Relaxed structures: Cmc21 K2Se3(110) on I-42d CuGaS2(101)

2 cells of K2Se3(110) on 3 of CuGaS2(101), with [1-10] along [11-1]; the film is strained by +0.1% and −4.3% in the plane and +1.5% along its normal. The learned potential PET-MAD placed the film on the substrate, for up to three pairs of terminations. DFT then relaxed up to 6 Å on each side of the interface, with the rest of the substrate held and the rest of the film rigid, and the same atoms of each slab alone.

The interface (30 Cu, 30 Ga, 32 K, 60 S and 48 Se atoms), relaxed in r2SCAN+rVV10:
200
Lattice="-2.6528 5.8653 0 -13.2638 -5.8653 0 0 0 64" pbc="T T F"
S -14.59 -0.834 7.773
S -9.284 -0.834 7.773
S -3.979 -0.834 7.773
S -11.998 -3.13 8.761
S -9.345 2.735 8.761
S -4.04 2.735 8.761
Ga -13.644 0.771 8.899
Ga -8.339 0.771 8.899
Ga -3.034 0.771 8.899
Ga -10.619 -1.472 9.453
Ga -5.313 -1.472 9.453
Ga -2.661 4.394 9.453
S -11.863 0.371 10.182
S -6.557 0.371 10.182
S -1.252 0.371 10.182
Cu -13.165 -3.69 10.642
Cu -10.512 2.175 10.642
Cu -5.207 2.175 10.642
S -14.603 -1.992 11.283
S -9.297 -1.992 11.283
S -6.644 3.873 11.283
Cu -13.297 -0.219 11.864
Cu -7.991 -0.219 11.864
Cu -2.686 -0.22 11.864
S -11.937 -4.296 12.476
S -9.284 1.569 12.476
S -3.979 1.569 12.476
Ga -10.611 -2.533 13.065
Ga -7.958 3.332 13.065
Ga -2.653 3.332 13.065
S -11.94 -0.767 13.657
S -6.634 -0.767 13.657
S -3.982 5.098 13.657
Ga -13.264 -4.866 14.248
Ga -10.611 0.999 14.248
Ga -5.306 0.999 14.248
S -9.285 -3.099 14.842
S -6.632 2.767 14.842
S -1.326 2.767 14.842
Cu -13.264 -1.333 15.431
Cu -7.958 -1.333 15.431
Cu -5.306 4.532 15.431
S -14.588 0.433 16.023
S -9.282 0.433 16.023
S -3.977 0.433 16.023
Cu -10.611 -3.666 16.614
Cu -7.958 2.199 16.614
Cu -2.653 2.199 16.614
S -11.937 -1.901 17.203
S -6.632 -1.901 17.203
S -3.979 3.964 17.203
Ga -10.611 -0.134 17.797
Ga -5.306 -0.134 17.797
Ga -2.653 5.732 17.797
S -11.94 1.633 18.389
S -6.634 1.633 18.389
S -1.329 1.633 18.389
Ga -13.264 -2.466 18.98
Ga -7.958 -2.466 18.98
Ga -5.306 3.399 18.98
S -14.59 -0.699 19.574
S -9.285 -0.699 19.574
S -3.979 -0.699 19.574
Cu -13.264 1.066 20.163
Cu -7.958 1.066 20.163
Cu -2.653 1.066 20.163
S -11.935 -3.033 20.755
S -9.282 2.832 20.755
S -3.977 2.832 20.755
Cu -10.611 -1.267 21.346
Cu -5.306 -1.267 21.346
Cu -2.653 4.599 21.346
S -11.937 0.499 21.935
S -6.632 0.499 21.935
S -1.326 0.499 21.935
Ga -13.264 -3.599 22.529
Ga -10.611 2.266 22.529
Ga -5.306 2.266 22.529
S -14.593 -1.833 23.12
S -9.287 -1.833 23.12
S -6.634 4.032 23.12
Ga -13.264 -0.067 23.712
Ga -7.958 -0.067 23.712
Ga -2.653 -0.067 23.712
S -11.937 -4.165 24.306
S -9.285 1.701 24.306
S -3.979 1.701 24.306
Cu -10.611 -2.4 24.895
Cu -7.958 3.466 24.895
Cu -2.653 3.466 24.895
S -11.913 -0.607 25.482
S -6.643 -0.648 25.499
S -3.949 5.243 25.454
Cu -13.238 -4.733 26.081
Cu -5.288 1.1 26.091
Cu -10.603 1.161 26.13
S -14.521 -2.921 26.576
S -9.35 -2.978 26.724
S -6.62 2.874 26.651
Ga -5.258 4.62 27.202
Ga -7.965 -1.266 27.268
Ga -13.264 -1.131 27.251
S -3.867 0.561 27.804
S -11.979 -5.281 27.883
S -9.229 0.57 27.877
Ga -2.476 2.32 28.386
Ga -7.817 2.28 28.53
Ga -10.677 -3.493 28.568
S -3.839 4.133 28.941
S -6.567 -1.802 29.028
S -11.978 -1.621 29.095
Cu -5.515 0.231 29.211
Cu -10.955 0.426 29.247
Cu -15.776 0.033 29.804
Cu -5.234 2.867 29.917
S -1.23 1.85 30.133
S -9.642 -4.098 30.449
Cu -7.651 -3.176 30.389
S -6.798 1.565 30.437
Cu -13.795 -1.894 30.466
Se -15.246 -0.827 31.974
K -8.773 -0.773 31.999
Se -9.454 2.304 32.549
K -2.263 2.03 32.795
Se -12.338 -4.585 33.306
Se -5.934 -1.614 33.605
Se -11.29 -1.491 34.142
K -5.238 4.466 34.052
K -9.32 -4.092 34.326
Se -4.779 1.196 34.377
Se -0.487 1.047 35.217
K -14.275 -1.375 35.358
Se -7.348 -1.563 35.509
K -7.856 1.685 35.462
Se -10.298 -0.494 36.073
Se -3.638 2.407 36.11
Se -12.198 0.321 37.326
Se -5.508 3.339 37.274
K -11.79 -3.071 37.414
K -5.171 -0.095 37.474
K -7.895 -2.879 38.44
K -1.263 0.053 38.44
Se -8.219 0.443 38.545
Se -1.588 3.376 38.545
Se -14.245 -0.498 39.737
Se -7.613 2.435 39.737
K -10.941 -0.086 40.421
K -4.31 2.846 40.421
Se -10.428 -3.431 40.511
Se -3.796 -0.499 40.511
Se -9.134 2.457 41.588
Se -2.502 5.389 41.588
K -13.568 -3.047 41.657
K -6.936 -0.114 41.657
Se -9.453 -2.246 42.355
Se -2.821 0.686 42.355
Se -11.359 -1.412 43.542
Se -4.727 1.521 43.542
K -11 -4.819 43.649
K -4.369 -1.886 43.649
K -9.759 1.242 44.673
K -3.128 4.175 44.673
Se -7.431 -1.301 44.779
Se -0.799 1.632 44.779
Se -13.456 -2.241 45.971
Se -6.824 0.691 45.971
K -10.153 -1.83 46.654
Se -12.292 0.69 46.744
K -3.521 1.103 46.654
Se -5.66 3.623 46.744
Se -8.345 0.713 47.821
Se -1.713 3.646 47.821
K -12.779 -4.79 47.891
K -6.147 -1.858 47.891
Se -11.317 1.876 48.588
Se -4.685 4.808 48.588
Se -10.571 -3.155 49.775
Se -3.939 -0.222 49.775
K -12.865 -0.697 49.882
K -6.233 2.236 49.882
K -8.971 -0.501 50.906
K -2.339 2.432 50.906
Se -9.295 2.821 51.012
Se -2.663 5.754 51.012
Se -12.677 -3.996 52.234
Se -6.045 -1.063 52.234
K -9.388 -3.587 52.916
Se -11.522 -1.033 52.947
K -2.756 -0.654 52.916
Se -4.89 1.9 52.947
Se -7.52 -1.099 54.115
K -14.708 -0.792 54.061
Se -0.888 1.834 54.115
K -8.076 2.14 54.061
Se -10.701 0.094 54.889
Se -4.069 3.026 54.889
K -11.807 -2.678 56.03
K -5.176 0.255 56.03
Se -12.606 0.533 56.218
Se -5.974 3.466 56.218

The strained slab of Cmc21 K2Se3(110) alone (32 K and 48 Se atoms), relaxed in r2SCAN+rVV10:
80
Lattice="-2.6528 5.8653 0 -13.2638 -5.8653 0 0 0 38.4" pbc="T T F"
Se -9.464 2.431 7.179
Se -2.834 5.367 7.175
K -8.744 -0.746 7.335
K -2.112 2.191 7.333
Se -12.552 -4.62 8.502
Se -5.92 -1.687 8.503
Se -11.318 -1.575 9.279
Se -4.686 1.358 9.277
K -11.893 1.727 9.292
K -5.261 4.66 9.29
Se -7.311 -1.621 10.439
K -14.426 -1.247 10.445
Se -0.679 1.312 10.437
K -7.795 1.684 10.443
Se -10.288 -0.451 11.13
Se -3.656 2.482 11.128
Se -12.191 0.386 12.34
Se -5.56 3.319 12.339
K -11.818 -2.994 12.479
K -5.185 -0.061 12.48
K -7.93 -2.821 13.488
K -1.298 0.112 13.488
Se -8.254 0.501 13.593
Se -1.622 3.434 13.593
Se -14.279 -0.439 14.786
Se -7.647 2.494 14.786
K -10.976 -0.028 15.469
K -4.344 2.905 15.469
Se -10.463 -3.373 15.559
Se -3.831 -0.44 15.559
Se -9.168 2.515 16.636
Se -2.537 5.448 16.636
K -13.602 -2.988 16.705
K -6.971 -0.056 16.705
Se -9.487 -2.188 17.403
Se -2.855 0.745 17.403
Se -11.394 -1.353 18.59
Se -4.762 1.58 18.59
K -11.035 -4.76 18.697
K -4.403 -1.827 18.697
K -9.794 1.301 19.721
K -3.162 4.234 19.721
Se -7.465 -1.242 19.827
Se -0.833 1.691 19.827
Se -13.491 -2.183 21.019
Se -6.859 0.75 21.019
K -10.187 -1.771 21.702
K -3.555 1.162 21.702
Se -12.327 0.749 21.792
Se -5.695 3.682 21.792
K -12.814 -4.732 22.939
K -6.182 -1.799 22.939
Se -8.38 0.772 22.869
Se -1.748 3.705 22.869
Se -11.351 1.934 23.636
Se -4.72 4.867 23.636
Se -10.605 -3.096 24.823
Se -3.973 -0.164 24.823
K -12.899 -0.638 24.93
K -6.267 2.295 24.93
K -9.005 -0.442 25.954
K -2.373 2.49 25.954
Se -9.329 2.88 26.06
Se -2.698 5.812 26.06
Se -12.711 -3.938 27.282
Se -6.08 -1.005 27.282
K -9.423 -3.528 27.964
Se -11.556 -0.974 27.995
K -2.791 -0.596 27.964
Se -4.924 1.958 27.995
K -14.742 -0.734 29.109
K -8.111 2.199 29.109
Se -7.554 -1.04 29.163
Se -0.922 1.893 29.163
Se -10.736 0.152 29.937
Se -4.104 3.085 29.937
K -11.842 -2.619 31.078
K -5.21 0.314 31.078
Se -12.641 0.592 31.266
Se -6.009 3.525 31.266

The interface (30 Cu, 30 Ga, 32 K, 60 S and 48 Se atoms), relaxed in r2SCAN+rVV10:
200
Lattice="-2.6528 5.8653 0 -13.2638 -5.8653 0 0 0 64" pbc="T T F"
S -12.258 1.563 7.679
S -6.952 1.563 7.679
S -1.647 1.563 7.679
Cu -13.337 -5.598 8.233
Cu -10.684 0.267 8.233
Cu -5.378 0.267 8.233
Cu -13.569 -3.011 8.885
Cu -8.263 -3.011 8.885
Cu -5.611 2.854 8.885
S -14.495 -0.915 9.185
S -9.19 -0.915 9.185
S -3.884 -0.915 9.185
Ga -13.179 0.956 9.636
Ga -7.873 0.956 9.636
Ga -2.568 0.956 9.636
S -11.903 -3.18 10.341
S -9.251 2.685 10.341
S -3.945 2.685 10.341
Ga -10.619 -1.379 10.931
Ga -5.313 -1.379 10.931
Ga -2.66 4.486 10.931
S -11.946 0.38 11.515
S -6.64 0.38 11.515
S -1.335 0.38 11.515
Cu -13.263 -3.727 12.092
Cu -10.61 2.138 12.092
Cu -5.305 2.138 12.092
S -14.588 -1.967 12.692
S -9.282 -1.967 12.692
S -6.629 3.899 12.692
Cu -13.264 -0.2 13.283
Cu -7.958 -0.2 13.283
Cu -2.653 -0.2 13.283
S -11.937 -4.301 13.873
S -9.285 1.565 13.873
S -3.979 1.565 13.873
Ga -10.611 -2.533 14.466
Ga -7.958 3.332 14.466
Ga -2.653 3.332 14.466
S -11.94 -0.767 15.058
S -6.634 -0.767 15.058
S -3.982 5.098 15.058
Ga -13.264 -4.866 15.649
Ga -10.611 0.999 15.649
Ga -5.306 0.999 15.649
S -9.285 -3.099 16.243
S -6.632 2.767 16.243
S -1.326 2.767 16.243
Cu -13.264 -1.333 16.832
Cu -7.958 -1.333 16.832
Cu -5.306 4.532 16.832
S -14.588 0.433 17.424
S -9.282 0.433 17.424
S -3.977 0.433 17.424
Cu -10.611 -3.666 18.015
Cu -7.958 2.199 18.015
Cu -2.653 2.199 18.015
S -11.937 -1.901 18.605
S -6.632 -1.901 18.605
S -3.979 3.964 18.605
Ga -10.611 -0.134 19.198
Ga -5.306 -0.134 19.198
Ga -2.653 5.732 19.198
S -11.94 1.633 19.79
S -6.634 1.633 19.79
S -1.329 1.633 19.79
Ga -13.264 -2.466 20.381
Ga -7.958 -2.466 20.381
Ga -5.306 3.399 20.381
S -14.59 -0.699 20.975
S -9.285 -0.699 20.975
S -3.979 -0.699 20.975
Cu -13.264 1.066 21.564
Cu -7.958 1.066 21.564
Cu -2.653 1.066 21.564
S -11.935 -3.033 22.156
S -9.282 2.832 22.156
S -3.977 2.832 22.156
Cu -10.611 -1.267 22.747
Cu -5.306 -1.267 22.747
Cu -2.653 4.599 22.747
S -11.937 0.499 23.336
S -6.632 0.499 23.336
S -1.326 0.499 23.336
Ga -13.264 -3.599 23.93
Ga -10.611 2.266 23.93
Ga -5.306 2.266 23.93
S -14.593 -1.833 24.521
S -9.287 -1.833 24.521
S -6.634 4.032 24.521
Ga -13.266 -0.066 25.115
Ga -7.951 -0.074 25.102
Ga -2.623 -0.079 25.131
S -11.939 -4.162 25.723
S -9.294 1.681 25.707
S -3.943 1.692 25.68
Cu -10.611 -2.386 26.325
Cu -7.957 3.446 26.328
Cu -2.649 3.47 26.31
S -11.96 -0.622 26.913
S -6.646 -0.645 26.874
S -3.938 5.259 26.901
Cu -5.149 0.978 27.476
Cu -10.578 1.103 27.536
Cu -13.255 -4.683 27.557
S -6.403 2.853 27.869
S -9.23 -2.949 28.065
S -1.364 2.916 28.107
Ga -13.313 -1.17 28.701
Ga -7.953 -1.102 28.723
Ga -5.251 4.706 28.716
Ga -8.228 2.54 29.028
S -3.987 0.492 29.347
Ga -11.003 -3.323 29.36
S -14.646 0.559 29.38
S -9.283 0.611 29.369
Ga -2.762 2.316 29.869
S -6.434 -1.721 30.243
S -11.996 -1.712 30.457
S -4.172 3.938 30.489
Se -1.489 2.028 31.957
K -15.467 -0.525 32.326
Se -8.993 -0.83 32.501
K -9.547 2.26 32.581
Se -2.74 0.358 33.27
Se -9.576 -2.645 33.86
K -6.18 -0.104 34.098
Se -6.707 3.201 34.18
K -12.71 -2.945 34.339
Se -13.266 0.33 34.495
Se -1.427 0.385 35.23
K -3.629 2.883 35.363
Se -7.972 -2.62 35.621
K -10.187 -0.06 35.617
Se -7.674 2.119 36.088
Se -14.373 -0.89 36.238
Se -5.776 1.25 37.294
Se -12.478 -1.722 37.444
K -3.53 -1.212 37.445
K -10.162 -4.18 37.563
K -7.426 -1.4 38.531
K -0.794 1.533 38.531
Se -9.754 1.143 38.636
Se -3.122 4.076 38.636
Se -10.361 -0.849 39.829
Se -3.729 2.084 39.829
K -13.664 -1.26 40.512
K -7.032 1.672 40.512
Se -11.525 -3.781 40.602
Se -4.893 -0.848 40.602
Se -8.84 -0.871 41.679
K -11.038 1.7 41.748
Se -2.208 2.062 41.679
K -4.406 4.633 41.748
Se -12.5 -4.966 42.446
Se -5.868 -2.033 42.446
Se -13.246 0.065 43.633
Se -6.615 2.997 43.633
K -10.953 -2.393 43.74
K -4.321 0.539 43.74
K -8.214 0.344 44.764
K -1.582 3.276 44.764
Se -7.89 -2.979 44.87
Se -1.258 -0.046 44.87
Se -11.15 0.895 46.062
Se -4.518 3.827 46.062
K -14.453 0.483 46.745
K -7.821 3.416 46.745
Se -12.313 -2.037 46.835
Se -5.681 0.896 46.835
Se -9.628 0.873 47.912
Se -2.997 3.805 47.912
K -9.173 -2.421 47.982
K -2.542 0.511 47.982
Se -13.289 -3.222 48.679
Se -6.657 -0.289 48.679
Se -11.382 -4.057 49.866
Se -4.75 -1.124 49.866
K -11.741 -0.65 49.974
K -5.109 2.283 49.974
K -9.003 2.087 50.997
K -2.371 5.02 50.997
Se -8.679 -1.235 51.103
Se -2.047 1.698 51.103
Se -9.276 -3.216 52.326
Se -2.644 -0.283 52.326
K -12.565 -3.625 53.007
K -5.933 -0.692 53.007
Se -13.084 -0.314 53.038
Se -6.452 2.619 53.038
Se -7.801 -3.181 54.206
K -9.898 -0.554 54.152
Se -1.169 -0.248 54.206
K -3.266 2.378 54.152
Se -13.904 -1.44 54.98
Se -7.272 1.493 54.98
K -12.798 1.331 56.121
K -6.166 4.264 56.121
Se -11.999 -1.88 56.309
Se -5.368 1.053 56.309
